Relaxed structures from a DFT study of the Ga vacancy at the threading mixed (a+c) dislocation in GaN (P63mc)

They can include metastable forms and reference structures, such as a clean host or a free molecule. Learned potentials proposed many of the starting structures, and made any amorphous part.

The defect in the dipole's cell (Ga335N336, charge +2, net moment 1 μB), relaxed in r2SCAN:
671
Lattice="19.2073 -19.3712 2.4399 18.9034 19.3712 -3.2153 0 0 10.3674" pbc="T T T"
N 16.952 11.987 -1.855
N 23.339 11.991 -1.781
N 15.466 14.838 -1.797
N 21.723 9.209 -1.748
N 20.17 11.979 -1.746
N 18.719 14.764 -1.657
N 21.916 14.76 -1.637
Ga 28.118 7.428 -1.474
Ga 13.676 10.148 -1.541
N 17.435 17.568 -1.455
Ga 15.301 7.279 -1.37
Ga 26.463 10.165 -1.353
N 20.616 17.534 -1.445
Ga 16.895 10.109 -1.262
Ga 15.335 12.934 -1.306
Ga 23.305 10.162 -1.155
Ga 24.937 12.92 -1.18
Ga 18.56 7.345 -1.119
Ga 24.947 7.431 -1.141
Ga 20.118 10.13 -1.13
Ga 18.571 12.894 -1.121
Ga 21.772 12.908 -1.082
Ga 26.76 4.75 -1.02
Ga 21.777 7.387 -1.048
Ga 17.147 15.693 -1
Ga 20.369 4.611 -0.879
Ga 23.574 4.652 -0.884
Ga 20.353 15.671 -0.943
Ga 35.314 0.994 -0.674
Ga 28.674 2.118 -0.68
N 32.241 4.813 -0.741
Ga 19.073 18.451 -0.734
Ga 32.2 1.286 -0.581
Ga 19.16 1.82 -0.601
Ga 22.329 1.865 -0.585
Ga 25.505 1.919 -0.611
Ga 30.317 -0.494 -0.434
Ga 21.069 -0.93 -0.273
Ga 24.232 -0.89 -0.278
Ga 27.375 -0.806 -0.281
Ga 33.903 3.838 -0.311
N 7.058 4.636 -0.295
Ga 12.853 0.541 -0.129
N 10.343 4.57 -0.118
N 8.849 7.387 -0.067
Ga 9.876 0.846 0.022
Ga 3.55 0.924 0.027
Ga 6.72 0.918 0.024
Ga 26.213 -3.64 0.059
N 10.516 10.195 0.107
N 31.308 -4.407 0.153
Ga 5.415 3.696 0.24
N 12.116 7.313 0.224
Ga 16.795 -3.795 0.302
Ga 29.49 -3.58 0.282
Ga 8.638 3.663 0.32
Ga 28.015 -6.4 0.38
N 13.717 4.401 0.406
Ga 7.191 6.462 0.44
N 13.72 10.167 0.432
N 28.006 7.437 0.478
Ga 11.92 3.572 0.553
Ga 10.418 6.404 0.637
N 15.335 7.272 0.603
N 26.41 10.179 0.591
Ga 31.271 -6.316 0.746
N 12.201 -4.76 0.706
N 16.919 10.115 0.704
N 15.367 12.962 0.662
Ga 15.398 -6.575 0.8
N 18.58 7.324 0.844
N 24.924 7.412 0.81
N 20.12 10.13 0.827
N 23.286 10.163 0.796
N 18.568 12.911 0.839
N 24.891 12.946 0.768
N 10.641 -7.428 0.871
N 17.15 4.499 0.946
N 26.659 4.704 0.926
Ga 29.66 6.731 0.937
N 21.78 7.371 0.906
Ga 12.077 9.19 0.874
N 21.747 12.926 0.871
N 33.461 -1.665 1.034
Ga 13.672 6.278 1.023
N 17.119 15.721 0.96
N 20.314 15.701 1.014
N 20.391 4.578 1.081
N 23.558 4.625 1.071
Ga 28.024 9.297 1.067
Ga 13.693 12.037 1.085
N 7.554 -7.392 1.244
Ga 13.845 -4.048 1.162
N 29.955 4.629 1.162
Ga 15.277 9.162 1.2
N 19.021 18.489 1.22
Ga 12.276 -6.566 1.312
N 9.221 -4.658 1.257
Ga 33.11 -3.557 1.265
N 35.337 1.029 1.282
N 28.673 2 1.28
N 32.23 1.339 1.365
N 16.027 1.63 1.36
N 19.192 1.777 1.359
N 22.366 1.834 1.374
N 25.543 1.889 1.358
Ga 16.959 6.394 1.421
Ga 26.517 6.549 1.414
Ga 18.512 9.194 1.421
Ga 24.881 9.26 1.377
Ga 16.932 11.973 1.36
Ga 15.444 14.788 1.411
Ga 10.705 -9.218 1.495
N 6.155 -4.607 1.493
N 30.258 -0.452 1.532
Ga 21.719 9.228 1.481
Ga 20.155 11.975 1.479
Ga 23.337 11.998 1.452
N 11.2 -1.976 1.553
Ga 15.625 3.501 1.603
N 34.023 3.893 1.632
Ga 20.199 6.449 1.579
Ga 23.38 6.486 1.572
Ga 18.697 14.74 1.564
Ga 21.896 14.749 1.592
N 4.885 -1.831 1.748
N 8.05 -1.844 1.673
N 14.77 -1.364 1.699
N 17.916 -1.059 1.727
N 21.096 -0.967 1.684
N 24.26 -0.922 1.678
N 27.371 -0.869 1.667
Ga 35.135 -0.855 1.728
Ga 28.019 3.685 1.669
N 30.867 4.072 1.654
Ga 9.162 -6.489 1.775
Ga 10.826 -3.811 1.835
N 12.838 0.571 1.801
Ga 18.827 3.648 1.768
Ga 22.01 3.696 1.814
Ga 25.125 3.738 1.769
Ga 17.415 17.526 1.769
Ga 20.589 17.512 1.781
Ga 32.1 -0.583 1.89
N 19.877 -3.754 2.018
N 23.038 -3.714 1.96
N 26.244 -3.679 2.022
N 3.577 0.943 1.982
N 6.745 0.942 1.979
N 9.892 0.886 1.973
N 19.833 -14.728 2.135
N 23.032 -14.73 2.093
Ga 7.759 -3.699 2.126
Ga 17.684 0.826 2.116
Ga 20.823 0.905 2.108
Ga 23.988 0.945 2.104
Ga 27.166 0.977 2.084
Ga 30.401 1.52 2.071
Ga 33.861 2.025 2.063
N 21.596 -11.988 2.229
N 24.805 -11.977 2.234
N 23.252 -9.233 2.243
N 21.615 -6.493 2.177
N 24.81 -6.466 2.177
N 16.773 -3.88 2.239
Ga 4.623 -3.688 2.248
N 29.513 -3.55 2.225
Ga 14.659 0.577 2.25
N 5.443 3.72 2.198
N 16.647 -14.669 2.277
N 20.07 -9.255 2.32
N 26.476 -9.207 2.319
N 18.462 -6.544 2.345
N 28.054 -6.405 2.344
N 8.669 3.699 2.282
N 18.425 -11.978 2.355
Ga 19.561 -1.889 2.447
Ga 22.721 -1.847 2.409
Ga 25.877 -1.812 2.431
Ga 29.04 -1.665 2.398
Ga 12.881 -1.396 2.399
Ga 9.7 -0.997 2.376
Ga 6.511 -0.926 2.439
N 7.215 6.484 2.401
Ga 19.586 -18.445 2.488
Ga 16.398 -2.033 2.527
Ga 3.335 -0.922 2.472
N 11.953 3.595 2.51
N 15.253 -11.948 2.635
N 16.906 -9.264 2.562
Ga 32.639 4.767 2.587
N 10.455 6.425 2.604
Ga 21.427 -15.682 2.681
N 15.334 -6.551 2.738
N 31.334 -6.306 2.723
Ga 21.489 -4.631 2.689
Ga 24.665 -4.599 2.685
Ga 11.56 1.699 2.708
Ga 2.029 1.848 2.699
Ga 8.376 1.819 2.713
Ga 5.198 1.852 2.691
Ga 18.239 -15.668 2.757
Ga 23.193 -12.913 2.821
Ga 23.226 -7.383 2.835
Ga 18.386 -4.689 2.843
Ga 27.93 -4.509 2.823
N 12.113 9.185 2.846
Ga 20.019 -12.924 2.88
Ga 21.674 -10.163 2.904
Ga 24.857 -10.136 2.898
Ga 20.076 -7.419 2.924
Ga 26.433 -7.342 2.906
Ga 7.08 4.609 2.926
N 29.505 6.617 2.857
Ga 28.073 -10.127 3.037
N 13.77 -9.219 2.958
N 13.725 -3.773 2.981
N 13.737 6.29 3.001
N 27.955 9.289 3.011
Ga 16.872 -12.892 3.059
N 12.158 -11.843 3.15
Ga 18.524 -10.172 3.059
Ga 10.349 4.525 3.094
Ga 8.837 7.366 3.149
N 13.717 12.048 3.059
Ga 16.955 -7.447 3.196
Ga 29.672 -7.293 3.155
N 33.093 -3.529 3.226
N 15.309 9.16 3.173
N 12.206 -6.514 3.251
Ga 15.317 -4.711 3.306
N 24.854 9.236 3.325
Ga 10.481 10.17 3.319
N 16.954 11.983 3.328
Ga 13.734 -12.881 3.398
Ga 15.383 -10.159 3.37
N 10.627 -9.187 3.436
Ga 31.346 -4.448 3.379
N 16.988 6.373 3.387
N 26.465 6.49 3.365
Ga 12.074 7.284 3.433
N 18.529 9.188 3.383
N 21.715 9.212 3.435
N 20.169 11.979 3.437
N 23.335 11.996 3.403
N 15.477 14.822 3.382
N 15.552 3.516 3.538
N 28.029 3.73 3.539
N 20.193 6.422 3.537
N 23.35 6.445 3.524
N 18.723 14.76 3.526
N 21.916 14.761 3.546
Ga 13.838 -7.423 3.635
Ga 13.76 4.412 3.645
Ga 13.676 10.143 3.643
N 9.095 -6.451 3.717
N 35.076 -0.819 3.679
N 18.784 3.617 3.727
N 25.062 3.675 3.72
N 20.618 17.532 3.738
N 17.443 17.557 3.727
Ga 12.272 -10.057 3.84
N 10.73 -3.73 3.771
N 21.96 3.65 3.769
Ga 29.233 5.08 3.818
Ga 15.297 7.278 3.813
Ga 27.984 7.572 3.774
Ga 26.431 10.207 3.84
N 32.006 -0.561 3.852
Ga 16.893 10.107 3.922
Ga 15.339 12.927 3.879
Ga 12.348 -4.709 3.952
N 27.173 0.983 4.042
N 30.549 2.127 4.041
N 33.845 2.058 4
Ga 24.898 7.445 4.048
Ga 23.292 10.169 4.031
Ga 24.927 12.935 4.005
Ga 10.704 -7.386 4.117
N 7.691 -3.653 4.072
N 17.639 0.788 4.066
N 20.78 0.859 4.062
N 23.951 0.895 4.06
Ga 18.551 7.345 4.065
Ga 21.757 7.392 4.137
Ga 20.113 10.131 4.054
Ga 18.571 12.891 4.063
Ga 21.768 12.91 4.102
N 4.57 -3.652 4.199
Ga 33.453 -1.738 4.226
N 14.625 0.55 4.183
Ga 17.093 4.55 4.159
Ga 26.522 4.732 4.243
Ga 17.154 15.686 4.185
Ga 20.353 15.671 4.241
N 28.949 -1.759 4.336
N 12.829 -1.326 4.336
N 9.641 -0.948 4.335
Ga 20.34 4.61 4.307
Ga 23.49 4.652 4.321
N 19.61 -18.422 4.443
N 19.517 -1.94 4.402
N 22.682 -1.893 4.364
N 25.856 -1.842 4.387
N 3.282 -0.883 4.426
N 6.452 -0.881 4.394
Ga 19.075 18.449 4.449
Ga 7.574 -7.372 4.48
Ga 9.248 -4.673 4.501
N 16.398 -2.11 4.477
Ga 35.35 0.968 4.518
N 32.447 4.728 4.494
N 21.452 -15.66 4.635
N 21.446 -4.667 4.641
N 24.647 -4.623 4.645
Ga 32.238 1.219 4.599
Ga 15.997 1.709 4.581
Ga 19.157 1.818 4.583
N 5.155 1.89 4.645
Ga 22.322 1.858 4.599
Ga 25.492 1.899 4.58
Ga 28.654 2.089 4.551
N 18.278 -15.639 4.706
Ga 6.146 -4.614 4.727
N 11.5 1.78 4.667
N 1.983 1.886 4.651
N 8.337 1.865 4.67
N 20.018 -12.904 4.83
N 23.205 -12.895 4.776
N 23.211 -7.393 4.79
N 18.314 -4.742 4.788
N 27.912 -4.575 4.798
Ga 11.147 -2.06 4.786
N 21.663 -10.156 4.855
N 24.864 -10.131 4.856
N 20.035 -7.434 4.871
N 26.435 -7.359 4.87
Ga 8.018 -1.873 4.9
Ga 14.741 -1.28 4.937
Ga 17.892 -0.998 4.949
Ga 21.067 -0.934 4.912
Ga 24.229 -0.901 4.91
Ga 30.445 -0.882 4.886
Ga 27.377 -0.815 4.932
Ga 34.113 3.778 4.874
N 7.062 4.636 4.888
N 16.859 -12.853 5.003
N 18.493 -10.164 5.004
N 28.098 -10.124 5.003
Ga 4.856 -1.849 4.976
N 16.889 -7.468 5.138
N 29.708 -7.308 5.129
Ga 12.853 0.541 5.054
N 10.344 4.569 5.066
N 8.85 7.386 5.116
Ga 18.082 -17.504 5.189
N 15.2 -4.801 5.244
Ga 23.009 -3.688 5.187
Ga 26.212 -3.647 5.243
Ga 9.877 0.846 5.205
Ga 3.556 0.921 5.211
Ga 6.722 0.916 5.208
Ga 23.075 -14.755 5.32
N 15.329 -10.149 5.312
N 31.298 -4.424 5.328
Ga 19.861 -3.717 5.25
N 10.517 10.193 5.291
Ga 19.908 -14.757 5.363
N 13.687 -12.793 5.365
Ga 21.614 -6.471 5.409
Ga 24.79 -6.446 5.404
Ga 5.423 3.695 5.424
Ga 31.056 3.75 5.399
N 12.116 7.313 5.408
Ga 16.792 -14.698 5.487
Ga 21.631 -11.998 5.461
Ga 24.816 -11.989 5.458
Ga 23.258 -9.227 5.472
Ga 26.458 -9.213 5.54
Ga 16.795 -3.796 5.486
Ga 29.482 -3.697 5.527
Ga 8.64 3.663 5.504
Ga 18.489 -11.992 5.592
Ga 20.1 -9.247 5.556
N 13.756 -7.461 5.574
Ga 18.487 -6.514 5.586
Ga 28.006 -6.422 5.563
N 13.715 4.402 5.588
N 29.53 4.88 5.599
Ga 7.193 6.462 5.624
N 13.721 10.165 5.616
Ga 11.921 3.572 5.737
N 28.009 7.492 5.701
N 12.181 -10.105 5.776
Ga 16.966 -9.267 5.802
Ga 10.419 6.404 5.821
N 15.335 7.272 5.787
N 26.409 10.193 5.783
N 15.371 12.957 5.847
Ga 15.363 -11.964 5.867
Ga 31.276 -6.333 5.932
N 12.202 -4.752 5.89
N 16.92 10.113 5.888
Ga 15.395 -6.574 5.984
N 18.58 7.323 6.029
N 24.915 7.417 5.99
N 20.121 10.129 6.011
N 23.285 10.166 5.98
N 18.569 12.912 6.023
N 24.89 12.952 5.954
N 10.635 -7.409 6.055
N 17.149 4.498 6.13
N 21.781 7.37 6.092
Ga 12.078 9.189 6.058
N 21.747 12.927 6.056
N 17.123 15.723 6.146
Ga 13.842 -9.242 6.208
N 33.47 -1.687 6.184
N 26.652 4.689 6.173
Ga 13.673 6.277 6.207
Ga 29.663 6.666 6.163
N 20.315 15.703 6.198
Ga 13.846 -4.04 6.348
N 20.391 4.577 6.268
N 23.561 4.62 6.271
Ga 28.026 9.315 6.284
Ga 13.695 12.035 6.271
Ga 12.279 -11.873 6.417
N 7.542 -7.367 6.424
N 9.219 -4.649 6.441
Ga 15.278 9.16 6.385
N 19.025 18.494 6.404
Ga 12.275 -6.557 6.497
Ga 33.146 -3.561 6.458
N 35.367 1.005 6.471
N 32.296 1.208 6.514
N 16.027 1.63 6.544
N 19.191 1.776 6.542
N 25.534 1.875 6.531
N 28.679 2.057 6.488
Ga 16.934 11.97 6.545
N 22.363 1.831 6.556
Ga 16.96 6.393 6.606
Ga 26.52 6.558 6.592
Ga 18.514 9.193 6.606
Ga 24.881 9.262 6.563
Ga 23.336 12 6.637
Ga 15.451 14.783 6.598
Ga 10.687 -9.194 6.681
N 6.151 -4.598 6.675
N 11.199 -1.972 6.737
N 30.318 -0.598 6.707
Ga 21.72 9.227 6.667
Ga 20.155 11.975 6.664
Ga 18.698 14.742 6.748
Ga 15.629 3.499 6.79
N 34.157 3.835 6.79
Ga 28.296 3.901 6.813
Ga 20.201 6.448 6.765
Ga 23.385 6.484 6.763
Ga 21.896 14.751 6.776
N 4.885 -1.828 6.931
N 8.05 -1.84 6.857
N 14.768 -1.366 6.882
N 17.915 -1.059 6.911
N 21.096 -0.968 6.868
N 24.26 -0.925 6.863
Ga 35.139 -0.87 6.91
N 27.397 -0.849 6.877
Ga 9.156 -6.478 6.96
Ga 10.826 -3.806 7.02
N 12.838 0.573 6.984
Ga 18.83 3.647 6.954
Ga 22.018 3.694 7.002
Ga 25.165 3.729 6.969
Ga 17.419 17.535 6.953
Ga 20.59 17.516 6.965
N 18.038 -17.461 7.14
N 23.037 -3.714 7.143
N 19.876 -3.754 7.201
N 26.246 -3.676 7.203
Ga 32.141 -0.62 7.159
N 3.581 0.943 7.166
N 6.747 0.944 7.162
N 9.893 0.888 7.157
Ga 33.866 1.995 7.238
N 19.866 -14.725 7.312
N 23.044 -14.729 7.275
Ga 7.757 -3.694 7.311
Ga 17.684 0.825 7.3
Ga 20.823 0.905 7.291
Ga 23.991 0.945 7.286
Ga 27.195 1.031 7.263
Ga 30.484 1.601 7.278
N 31.158 3.59 7.312
N 16.737 -14.662 7.427
N 21.604 -11.986 7.412
N 24.809 -11.977 7.417
N 23.254 -9.232 7.426
N 21.615 -6.492 7.361
N 24.811 -6.465 7.362
N 16.773 -3.881 7.423
Ga 4.62 -3.683 7.432
N 29.504 -3.593 7.447
Ga 14.659 0.577 7.433
N 5.449 3.721 7.382
N 18.441 -11.975 7.537
N 20.074 -9.253 7.503
N 26.475 -9.21 7.502
N 18.463 -6.544 7.529
N 28.049 -6.417 7.527
N 8.672 3.701 7.467
Ga 19.561 -1.89 7.63
Ga 22.723 -1.848 7.594
Ga 25.886 -1.8 7.608
Ga 29.049 -1.705 7.622
Ga 12.879 -1.393 7.583
Ga 9.699 -0.995 7.56
Ga 6.51 -0.923 7.623
N 7.218 6.485 7.585
Ga 19.601 -18.452 7.673
N 16.911 -9.266 7.744
Ga 16.397 -2.034 7.711
Ga 3.336 -0.92 7.656
N 11.954 3.595 7.695
Ga 32.7 4.654 7.721
N 15.282 -11.955 7.808
N 10.457 6.426 7.788
Ga 18.298 -15.672 7.94
Ga 21.447 -15.684 7.865
N 15.335 -6.553 7.922
N 31.338 -6.311 7.908
Ga 21.489 -4.631 7.873
Ga 24.665 -4.595 7.868
Ga 11.561 1.7 7.892
Ga 2.034 1.848 7.882
Ga 8.377 1.82 7.897
Ga 5.2 1.853 7.875
Ga 23.199 -12.913 8.005
Ga 23.226 -7.381 8.019
Ga 18.386 -4.69 8.027
Ga 27.908 -4.531 8.027
N 12.114 9.188 8.031
Ga 20.033 -12.923 8.064
Ga 21.678 -10.161 8.088
Ga 24.857 -10.138 8.082
N 13.777 -9.224 8.144
Ga 20.077 -7.418 8.108
Ga 26.429 -7.348 8.094
Ga 7.082 4.611 8.11
N 29.643 6.47 8.084
Ga 16.9 -12.894 8.247
Ga 18.531 -10.171 8.242
Ga 28.073 -10.128 8.221
N 13.727 -3.774 8.168
N 13.739 6.291 8.186
N 27.996 9.222 8.22
N 13.714 12.054 8.244
N 12.173 -11.864 8.333
Ga 29.672 -7.295 8.34
Ga 10.35 4.526 8.279
Ga 8.839 7.369 8.332
Ga 16.957 -7.448 8.379
N 12.21 -6.514 8.435
N 33.109 -3.543 8.408
N 15.31 9.162 8.357
Ga 15.318 -4.714 8.49
N 26.504 6.494 8.528
N 24.867 9.226 8.508
Ga 10.482 10.176 8.502
Ga 13.776 -12.853 8.604
Ga 15.391 -10.161 8.556
N 10.631 -9.187 8.618
Ga 31.365 -4.454 8.575
Ga 30.244 4.667 8.643
N 16.994 6.373 8.572
Ga 12.076 7.286 8.617
N 18.532 9.188 8.568
N 15.56 3.517 8.725
N 20.206 6.423 8.722
N 23.38 6.449 8.712
Ga 13.84 -7.427 8.819
Ga 13.765 4.413 8.831
N 9.098 -6.451 8.903
N 35.084 -0.815 8.866
N 18.803 3.621 8.913
N 25.206 3.705 8.914
N 28.459 3.909 8.851
Ga 12.273 -10.075 9.013
N 10.731 -3.729 8.955
N 22.011 3.661 8.958
Ga 12.349 -4.71 9.136
N 32.081 -0.578 9.085
N 17.642 0.79 9.249
N 20.785 0.865 9.246
N 23.957 0.914 9.245
N 27.157 1.027 9.222
N 30.325 1.366 9.196
N 33.799 2.096 9.185
Ga 10.709 -7.389 9.3
N 7.692 -3.651 9.256
Ga 17.104 4.551 9.343
N 4.569 -3.649 9.384
Ga 33.469 -1.747 9.435
N 14.626 0.551 9.366
N 22.686 -1.886 9.548
N 12.83 -1.325 9.519
N 9.641 -0.947 9.519
N 19.622 -18.427 9.627
N 19.519 -1.937 9.585
N 25.854 -1.836 9.562
N 28.994 -1.758 9.574
N 3.282 -0.88 9.61
N 6.452 -0.88 9.578
Ga 7.573 -7.364 9.669
Ga 9.25 -4.672 9.685
N 16.399 -2.109 9.661
N 21.468 -15.661 9.82
N 21.448 -4.664 9.825
N 24.648 -4.618 9.828
Ga 15.999 1.709 9.766
N 1.974 1.888 9.835
N 5.152 1.891 9.829
N 18.318 -15.645 9.891
Ga 6.145 -4.61 9.912
N 11.5 1.78 9.851
N 8.336 1.866 9.854
N 20.031 -12.904 10.014
N 23.211 -12.894 9.96
N 21.668 -10.154 10.039
N 24.867 -10.128 10.04
N 23.213 -7.39 9.974
N 18.315 -4.741 9.972
N 27.916 -4.557 9.99
Ga 11.147 -2.059 9.97
N 20.038 -7.432 10.055
N 26.44 -7.352 10.057
Ga 8.018 -1.872 10.084
Ga 14.742 -1.279 10.121
Ga 17.893 -0.997 10.133
N 16.887 -12.867 10.19
N 18.501 -10.164 10.187
N 28.1 -10.121 10.187
Ga 4.855 -1.846 10.16
N 16.892 -7.471 10.322
N 29.709 -7.301 10.313
Ga 18.092 -17.508 10.371
N 15.202 -4.803 10.427
Ga 19.863 -3.715 10.434
Ga 23.011 -3.684 10.37
Ga 23.082 -14.754 10.505
N 13.75 -12.846 10.524
N 15.343 -10.163 10.497
Ga 19.924 -14.758 10.552
Ga 21.637 -11.996 10.645
Ga 24.82 -11.986 10.643
Ga 21.616 -6.469 10.593
Ga 24.793 -6.442 10.587
Ga 16.832 -14.711 10.698
Ga 20.104 -9.245 10.74
Ga 23.261 -9.224 10.656
Ga 26.462 -9.207 10.724
Ga 18.501 -11.992 10.777
N 13.762 -7.465 10.757
Ga 18.489 -6.514 10.769
N 12.206 -10.119 10.952
Ga 16.971 -9.271 10.985
Ga 15.378 -11.987 11.053
Ga 13.854 -9.249 11.385
Ga 12.328 -11.9 11.56
N 18.017 -17.456 12.323
